Relaxed structures: R-3m Ge4As2Te7(0001) on P-3m1 CaMg2Sb2(0001)

4 cells of Ge4As2Te7(0001) on 3 of CaMg2Sb2(0001), with [11-20] along [1-100]; the film is strained by −2.8% and −2.8% in the plane and +2.8% along its normal. The learned potential PET-MAD placed the film on the substrate, for up to three pairs of terminations. DFT then relaxed up to 6 Å on each side of the interface, with the rest of the substrate held and the rest of the film rigid, and the same atoms of each slab alone.

The interface (8 As, 9 Ca, 16 Ge, 18 Mg, 18 Sb and 28 Te atoms), relaxed in r2SCAN+rVV10:
97
Lattice="0 8.0572 0 -6.9777 -4.0286 0 0 0 57.6" pbc="T T F"
Mg -4.655 -2.681 6.691
Mg -2.329 1.347 6.691
Mg -0.003 5.376 6.691
Sb -2.327 -1.34 7.285
Sb -4.653 2.689 7.285
Sb -0.001 2.689 7.285
Ca -6.974 -4.027 9.242
Ca -4.648 0.002 9.242
Ca -2.322 4.031 9.242
Sb -4.652 -2.686 11.068
Sb -2.326 1.343 11.068
Sb 0 5.371 11.068
Mg -2.326 -1.343 11.996
Mg -4.652 2.686 11.996
Mg 0 2.686 11.996
Mg -4.652 -2.686 13.974
Mg -2.326 1.343 13.974
Mg 0 5.371 13.974
Sb -2.326 -1.343 14.901
Sb -4.652 2.686 14.901
Sb 0 2.686 14.901
Ca -4.652 0 16.754
Ca 0 0 16.754
Ca -2.326 4.029 16.754
Sb -4.652 -2.686 18.606
Sb -2.326 1.343 18.606
Sb 0 5.371 18.606
Mg -2.326 -1.343 19.534
Mg -4.652 2.686 19.534
Mg 0 2.686 19.534
Mg -4.652 -2.686 21.512
Mg -2.326 1.343 21.512
Mg 0 5.371 21.512
Sb -4.651 2.689 22.434
Sb -0.003 2.684 22.434
Sb -2.322 6.712 22.436
Ca -4.657 0.003 24.262
Ca -0.002 0.002 24.288
Ca -2.329 4.03 24.295
Sb -4.67 -2.659 26.143
Sb -6.957 1.34 26.165
Sb -2.348 1.33 26.152
Mg -4.642 2.698 26.946
Mg -2.336 6.702 26.939
Mg -0.015 2.695 26.953
Te -1.108 2.012 29.656
Te -4.699 3.929 29.667
Te -1.298 6.078 29.661
Te -4.672 -0.031 29.776
As -2.396 3.93 31.141
As -5.712 1.955 31.311
As -6.018 -1.967 31.384
As -2.46 -0.255 31.39
Te -0.039 -0.02 33.245
Te -3.56 2.022 33.172
Te -0.042 3.974 33.181
Te -3.499 6.003 33.203
Ge -4.715 -0.068 34.924
Ge -1.226 1.946 34.924
Ge -4.715 3.961 34.924
Ge -1.226 5.975 34.924
Te -5.867 -2.062 36.758
Te -2.378 -0.048 36.758
Te -5.867 1.967 36.758
Te -2.378 3.981 36.758
Ge -3.553 1.947 38.522
Ge -0.064 3.961 38.522
Ge -3.553 5.975 38.522
Ge -0.064 7.99 38.522
Te -4.704 -0.045 40.332
Te -1.215 1.969 40.332
Te -4.704 3.984 40.332
Te -1.215 5.998 40.332
Ge -5.88 -2.085 42.137
Ge -2.391 -0.07 42.137
Ge -5.88 1.944 42.137
Ge -2.391 3.958 42.137
Te -3.543 1.968 43.902
Te -0.054 3.983 43.902
Te -3.543 5.997 43.902
Te -0.054 8.011 43.902
Ge -4.718 -0.074 45.734
Ge -1.229 1.94 45.734
Ge -4.718 3.954 45.734
Ge -1.229 5.969 45.734
Te -5.867 -2.061 47.447
Te -2.378 -0.047 47.447
Te -5.867 1.968 47.447
Te -2.378 3.982 47.447
As -3.554 1.937 49.322
As -0.065 3.952 49.322
As -3.554 5.966 49.322
As -0.065 7.98 49.322
Te -4.706 -0.046 50.917
Te -1.217 1.968 50.917
Te -4.706 3.982 50.917
Te -1.217 5.997 50.917

The strained slab of R-3m Ge4As2Te7(0001) alone (8 As, 16 Ge and 28 Te atoms), relaxed in r2SCAN+rVV10:
52
Lattice="0 8.0572 0 -6.9777 -4.0286 0 0 0 34.56" pbc="T T F"
Te -4.69 0.003 6.704
Te -1.202 2.017 6.7
Te -4.691 4.031 6.7
Te -1.202 6.046 6.701
As -5.92 -2.128 8.257
As -2.429 -0.113 8.258
As -5.92 1.903 8.258
As -2.431 3.915 8.257
Te -3.528 -2.012 10.157
Te -0.039 0.003 10.158
Te -3.528 2.017 10.158
Te -0.039 4.031 10.157
Ge -4.721 -0.051 11.876
Ge -1.232 1.964 11.876
Ge -4.721 3.978 11.876
Ge -1.232 5.992 11.876
Te -5.873 -2.044 13.71
Te -2.384 -0.03 13.71
Te -5.873 1.984 13.71
Te -2.384 3.999 13.71
Ge -3.559 1.964 15.474
Ge -0.071 3.978 15.474
Ge -3.559 5.993 15.474
Ge -0.071 8.007 15.474
Te -4.71 -0.027 17.283
Te -1.221 1.987 17.283
Te -4.71 4.001 17.283
Te -1.221 6.016 17.283
Ge -5.886 -2.067 19.088
Ge -2.397 -0.053 19.088
Ge -5.886 1.961 19.088
Ge -2.397 3.976 19.088
Te -3.549 -2.043 20.854
Te -0.06 -0.028 20.854
Te -3.549 1.986 20.854
Te -0.06 4 20.854
Ge -4.725 -0.057 22.686
Ge -1.236 1.958 22.686
Ge -4.725 3.972 22.686
Ge -1.236 5.986 22.686
Te -5.874 -2.043 24.399
Te -2.385 -0.029 24.399
Te -5.874 1.985 24.399
Te -2.385 4 24.399
As -3.561 1.955 26.274
As -0.072 3.969 26.274
As -3.561 5.984 26.274
As -0.072 7.998 26.274
Te -4.713 -0.029 27.868
Te -1.224 1.986 27.868
Te -4.713 4 27.868
Te -1.224 6.014 27.868
